Relaxed surfaces of Ti5N9Al3H2 (R3m)

Miller indices refer to the conventional cell with roughly a = 3.0 Å, c = 68.4 Å. A slab's termination, or an adsorbate's site, needn't be the most stable one. Unless it was free, the lattice is the bulk crystal's, which may come from another functional.

A (0001) slab (3 Al, 2 H, 9 N and 5 Ti atoms), relaxed in r2SCAN with the first 11 atoms held:
19
Lattice="3.0423 0 0 -1.5211 2.6347 0 0 0 36.0655" pbc="T T F"
Ti 0 0 11.902
N 1.521 0.878 13.136
Ti 0 1.756 14.349
N 0 0 15.562
Ti 1.521 0.878 16.762
N 0 1.756 17.961
Ti 0 0 19.171
N 1.521 0.878 20.387
Ti 0 1.756 21.627
N 0 0 22.666
Al 0 0 24.488
H 0 0 7.336
N 0 0 8.355
Al 0 1.756 9.043
N 0 1.756 10.842
N 0 1.756 25.211
Al 0 1.756 27.039
N 0 0 27.701
H 0 0 28.724
